Relaxed structures: Pm-3m TmMg(111) on R-3m CdCl2(0001)

4 cells of TmMg(111) on 7 of CdCl2(0001), with [1-10] along [41-50]; the film is strained by −3.9% and −3.9% in the plane and +1.3% along its normal. The learned potential PET-MAD placed the film on the substrate, for up to three pairs of terminations. DFT then relaxed up to 6 Å on each side of the interface, with the rest of the substrate held and the rest of the film rigid, and the same atoms of each slab alone.

The interface (28 Cd, 56 Cl, 24 Mg and 24 Tm atoms), relaxed in r2SCAN+rVV10:
132
Lattice="-1.9201 9.977 0 -7.6803 -6.6513 0 0 0 50.4" pbc="T T F"
Cl -7.683 -2.219 7.681
Cl -3.843 -2.219 7.681
Cl -5.763 1.107 7.681
Cl -1.923 1.107 7.681
Cl -7.683 4.432 7.681
Cl -3.843 4.432 7.681
Cl -1.923 7.758 7.681
Cd -5.762 -3.326 9.124
Cd -7.682 -0.001 9.124
Cd -3.842 -0.001 9.124
Cd -0.002 -0.001 9.124
Cd -5.762 3.325 9.124
Cd -1.922 3.325 9.124
Cd -3.842 6.65 9.124
Cl -7.683 -4.435 10.559
Cl -5.763 -1.109 10.559
Cl -1.923 -1.109 10.559
Cl -7.683 2.217 10.559
Cl -3.843 2.217 10.559
Cl -5.763 5.542 10.559
Cl -1.923 5.542 10.559
Cl -5.76 -3.326 13.521
Cl -7.68 0 13.521
Cl -3.84 0 13.521
Cl 0 0 13.521
Cl -5.76 3.326 13.521
Cl -1.92 3.326 13.521
Cl -3.84 6.651 13.521
Cd -7.68 -4.434 14.961
Cd -5.76 -1.109 14.961
Cd -1.92 -1.109 14.961
Cd -7.68 2.217 14.961
Cd -3.84 2.217 14.961
Cd -5.76 5.543 14.961
Cd -1.92 5.543 14.961
Cl -7.68 -2.217 16.4
Cl -3.84 -2.217 16.4
Cl -5.76 1.109 16.4
Cl -1.92 1.109 16.4
Cl -7.68 4.434 16.4
Cl -3.84 4.434 16.4
Cl -1.92 7.76 16.4
Cl -7.68 -4.434 19.313
Cl -5.76 -1.109 19.313
Cl -1.92 -1.109 19.313
Cl -7.68 2.217 19.313
Cl -3.84 2.217 19.313
Cl -5.76 5.543 19.313
Cl -1.92 5.543 19.313
Cd -7.68 -2.217 20.753
Cd -3.84 -2.217 20.753
Cd -5.76 1.109 20.753
Cd -1.92 1.109 20.753
Cd -7.68 4.434 20.753
Cd -3.84 4.434 20.753
Cd -1.92 7.76 20.753
Cl -5.76 -3.326 22.192
Cl -7.68 0 22.192
Cl -3.84 0 22.192
Cl 0 0 22.192
Cl -5.76 3.326 22.192
Cl -1.92 3.326 22.192
Cl -3.84 6.651 22.192
Cl -6.016 0.702 25.079
Cl -7.937 4.157 25.145
Cl -2.135 7.622 25.148
Cl -2.071 0.709 25.157
Cl -4.236 -2.809 25.321
Cl -3.906 3.815 25.307
Cl -7.884 -2.522 25.371
Cd -3.935 6.19 26.035
Cd -3.995 -0.427 26.091
Cd -6.125 3.008 26.292
Cd -8.042 -0.271 26.435
Cd -6.353 -4.027 26.996
Cd -1.627 2.193 27.233
Cl -4.468 1.759 28.145
Cl -2.321 5.789 28.137
Cl -2.815 -1.657 28.219
Cl -7.755 1.855 28.195
Cl -6.1 -1.068 28.339
Cl -5.454 4.94 28.258
Cd -7.463 -5.149 29.3
Tm -3.373 3.789 29.579
Tm -4.814 -3.042 29.675
Tm -6.054 0.945 30.175
Cl -0.836 3.949 30.301
Tm -1.723 -0.745 30.43
Mg -8.154 3.305 31.447
Mg -4.302 6.364 31.713
Mg -3.478 1.504 31.811
Mg -7.054 -1.647 31.912
Tm -0.55 2.132 32.407
Tm -4.208 -1.292 32.702
Tm -5.326 3.705 32.694
Tm -1.502 7.222 32.75
Mg -5.369 -3.986 33.536
Mg -6.236 0.91 33.666
Mg -2.445 4.332 33.66
Mg -1.46 -0.565 33.764
Tm -8.177 3.218 34.802
Tm -7.27 -1.785 34.939
Tm -3.421 1.563 34.918
Tm -4.363 6.556 34.894
Mg -4.373 -1.219 35.898
Mg -0.533 2.107 35.898
Mg -5.333 3.77 35.898
Mg -1.493 7.096 35.898
Tm -5.333 -3.99 36.991
Tm -1.493 -0.664 36.991
Tm -6.293 0.998 36.991
Tm -2.453 4.324 36.991
Mg -7.251 -1.772 38.083
Mg -3.411 1.553 38.083
Mg -8.211 3.216 38.083
Mg -4.371 6.542 38.083
Tm -4.376 -1.22 39.262
Tm -0.536 2.106 39.262
Tm -5.336 3.769 39.262
Tm -1.496 7.095 39.262
Mg -5.336 -3.992 40.43
Mg -1.496 -0.666 40.43
Mg -6.296 0.997 40.43
Mg -2.456 4.322 40.43
Tm -7.258 -1.777 41.334
Tm -3.418 1.549 41.334
Tm -8.218 3.212 41.334
Tm -4.378 6.537 41.334
Mg -4.378 -1.223 42.423
Mg -0.538 2.103 42.423
Mg -5.338 3.766 42.423
Mg -1.498 7.091 42.423

The strained slab of Pm-3m TmMg(111) alone (24 Mg and 24 Tm atoms), relaxed in r2SCAN+rVV10:
48
Lattice="-1.9201 9.977 0 -7.6803 -6.6513 0 0 0 25.6" pbc="T T F"
Tm -5.753 -4.342 6.915
Tm -1.913 -1.016 6.915
Tm -6.714 0.647 6.915
Tm -2.873 3.972 6.915
Mg -7.679 -2.142 8.033
Mg -3.839 1.183 8.033
Mg -8.639 2.846 8.033
Mg -4.799 6.172 8.033
Tm -4.8 -1.587 9.033
Tm -0.959 1.738 9.033
Tm -5.76 3.401 9.033
Tm -1.919 6.727 9.033
Mg -5.759 -4.357 10.154
Mg -1.919 -1.032 10.154
Mg -6.719 0.631 10.154
Mg -2.879 3.957 10.154
Tm -7.687 -2.159 11.301
Tm -3.846 1.166 11.301
Tm -8.647 2.829 11.301
Tm -4.806 6.155 11.301
Mg -4.81 -1.614 12.336
Mg -0.97 1.712 12.336
Mg -5.77 3.375 12.336
Mg -1.93 6.701 12.336
Tm -5.77 -4.385 13.429
Tm -1.93 -1.059 13.429
Tm -6.73 0.604 13.429
Tm -2.89 3.929 13.429
Mg -7.688 -2.167 14.521
Mg -3.848 1.158 14.521
Mg -8.648 2.821 14.521
Mg -4.808 6.147 14.521
Tm -4.812 -1.615 15.7
Tm -0.972 1.711 15.7
Tm -5.772 3.374 15.7
Tm -1.932 6.699 15.7
Mg -5.772 -4.387 16.867
Mg -1.932 -1.061 16.867
Mg -6.733 0.602 16.867
Mg -2.892 3.927 16.867
Tm -7.694 -2.172 17.772
Tm -3.854 1.154 17.772
Tm -8.654 2.817 17.772
Tm -4.814 6.142 17.772
Mg -4.814 -1.618 18.861
Mg -0.974 1.708 18.861
Mg -5.774 3.371 18.861
Mg -1.934 6.696 18.861

The interface (28 Cd, 56 Cl, 24 Mg and 24 Tm atoms), relaxed in r2SCAN+rVV10:
132
Lattice="-1.9201 9.977 0 -7.6803 -6.6513 0 0 0 50.4" pbc="T T F"
Cl -7.683 -2.219 7.467
Cl -3.843 -2.219 7.467
Cl -5.763 1.107 7.467
Cl -1.923 1.107 7.467
Cl -7.683 4.432 7.467
Cl -3.843 4.432 7.467
Cl -1.923 7.758 7.467
Cd -5.762 -3.326 8.911
Cd -7.682 -0.001 8.911
Cd -3.842 -0.001 8.911
Cd -0.002 -0.001 8.911
Cd -5.762 3.325 8.911
Cd -1.922 3.325 8.911
Cd -3.842 6.65 8.911
Cl -7.683 -4.435 10.346
Cl -5.763 -1.109 10.346
Cl -1.923 -1.109 10.346
Cl -7.683 2.217 10.346
Cl -3.843 2.217 10.346
Cl -5.763 5.542 10.346
Cl -1.923 5.542 10.346
Cl -5.76 -3.326 13.308
Cl -7.68 0 13.308
Cl -3.84 0 13.308
Cl 0 0 13.308
Cl -5.76 3.326 13.308
Cl -1.92 3.326 13.308
Cl -3.84 6.651 13.308
Cd -7.68 -4.434 14.747
Cd -5.76 -1.109 14.747
Cd -1.92 -1.109 14.747
Cd -7.68 2.217 14.747
Cd -3.84 2.217 14.747
Cd -5.76 5.543 14.747
Cd -1.92 5.543 14.747
Cl -7.68 -2.217 16.187
Cl -3.84 -2.217 16.187
Cl -5.76 1.109 16.187
Cl -1.92 1.109 16.187
Cl -7.68 4.434 16.187
Cl -3.84 4.434 16.187
Cl -1.92 7.76 16.187
Cl -7.68 -4.434 19.1
Cl -5.76 -1.109 19.1
Cl -1.92 -1.109 19.1
Cl -7.68 2.217 19.1
Cl -3.84 2.217 19.1
Cl -5.76 5.543 19.1
Cl -1.92 5.543 19.1
Cd -7.68 -2.217 20.539
Cd -3.84 -2.217 20.539
Cd -5.76 1.109 20.539
Cd -1.92 1.109 20.539
Cd -7.68 4.434 20.539
Cd -3.84 4.434 20.539
Cd -1.92 7.76 20.539
Cl -5.76 -3.326 21.979
Cl -7.68 0 21.979
Cl -3.84 0 21.979
Cl 0 0 21.979
Cl -5.76 3.326 21.979
Cl -1.92 3.326 21.979
Cl -3.84 6.651 21.979
Cl -3.981 -2.343 24.726
Cl -7.01 1.369 24.938
Cl -2.03 1.666 24.876
Cd -4.467 2.746 25.417
Cl -6.084 -5.159 25.537
Cl -8.547 -1.596 25.718
Cd -5.265 5.306 25.682
Cd -2.214 -0.953 25.871
Cd -9.132 2.441 25.957
Cd -8.012 -3.883 26.49
Cd -6.735 -0.167 26.981
Cl -4.234 0.485 26.971
Cd -3.373 6.354 27.358
Cl -6 -2.437 28.014
Cl -7.34 2.19 28.24
Cl -0.818 1.41 28.617
Cl -1.252 5.857 28.957
Cl -3.766 3.303 29.561
Cl -2.55 -1.802 29.652
Cl -6.763 5.134 29.79
Cl -5.383 0.197 30.001
Mg -4.92 -2.286 30.182
Mg -6.039 2.699 30.193
Mg -0.531 1.239 30.968
Mg -1.572 6.212 31.227
Tm -2.996 3.306 31.97
Tm -1.982 -1.607 32.112
Tm -7.18 5.105 32.3
Tm -6.223 0.075 32.362
Mg -8.48 2.238 32.835
Mg -7.575 -2.739 32.882
Mg -4.381 5.629 33.424
Mg -3.473 0.673 33.485
Tm -0.57 1.178 34.151
Tm -4.64 -2.19 34.294
Tm -5.621 2.832 34.279
Tm -1.533 6.208 34.274
Mg -2.624 3.37 35.286
Mg -3.591 8.374 35.349
Mg -6.428 0.061 35.532
Mg -7.415 5.044 35.51
Tm -7.414 -2.714 36.486
Tm -3.574 0.611 36.486
Tm -8.374 2.274 36.486
Tm -4.534 5.6 36.486
Mg -4.534 -2.16 37.578
Mg -0.694 1.166 37.578
Mg -5.494 2.828 37.578
Mg -1.654 6.154 37.578
Tm -6.455 0.057 38.676
Tm -2.614 3.382 38.676
Tm -7.415 5.045 38.676
Tm -3.574 8.371 38.676
Mg -7.414 -2.714 39.866
Mg -3.574 0.612 39.866
Mg -8.374 2.275 39.866
Mg -4.534 5.6 39.866
Tm -4.539 -2.163 40.991
Tm -0.699 1.163 40.991
Tm -5.499 2.826 40.991
Tm -1.659 6.151 40.991
Mg -6.457 0.056 41.959
Mg -2.617 3.382 41.959
Mg -7.417 5.045 41.959
Mg -3.577 8.37 41.959
Tm -7.42 -2.716 43.171
Tm -3.58 0.609 43.171
Tm -8.38 2.272 43.171
Tm -4.54 5.598 43.171

The strained slab of Pm-3m TmMg(111) alone (24 Mg and 24 Tm atoms), relaxed in r2SCAN+rVV10:
48
Lattice="-1.9201 9.977 0 -7.6803 -6.6513 0 0 0 25.6" pbc="T T F"
Mg -7.825 -5.463 6.83
Mg -8.751 -0.554 6.815
Mg -4.845 2.812 6.827
Mg -3.937 -2.165 6.881
Tm -5.892 0.064 8.04
Tm -6.833 4.992 8.015
Tm -2.94 8.352 8.035
Tm -2.02 3.378 8.105
Mg -2.989 0.566 8.747
Mg -6.803 -2.743 8.768
Mg -3.964 5.587 8.775
Mg -7.784 2.25 8.878
Tm -7.803 -5.494 9.982
Tm -3.943 -2.175 9.979
Tm -8.749 -0.539 9.986
Tm -4.879 2.804 9.982
Mg -5.872 0.029 11.18
Mg -2.028 3.349 11.223
Mg -6.829 5.008 11.167
Mg -2.982 8.339 11.177
Tm -6.828 -2.746 12.181
Tm -2.988 0.58 12.181
Tm -7.788 2.242 12.181
Tm -3.948 5.568 12.181
Mg -7.788 -5.517 13.273
Mg -3.948 -2.192 13.273
Mg -8.748 -0.529 13.273
Mg -4.908 2.797 13.273
Tm -5.868 0.025 14.371
Tm -2.028 3.351 14.371
Tm -6.828 5.013 14.371
Tm -2.988 8.339 14.371
Mg -6.828 -2.745 15.561
Mg -2.987 0.58 15.561
Mg -7.788 2.243 15.561
Mg -3.947 5.569 15.561
Tm -7.793 -5.52 16.686
Tm -3.952 -2.195 16.686
Tm -8.753 -0.532 16.686
Tm -4.912 2.794 16.686
Mg -5.87 0.024 17.653
Mg -2.03 3.35 17.653
Mg -6.831 5.013 17.653
Mg -2.99 8.339 17.653
Tm -6.834 -2.748 18.866
Tm -2.994 0.578 18.866
Tm -7.794 2.24 18.866
Tm -3.954 5.566 18.866
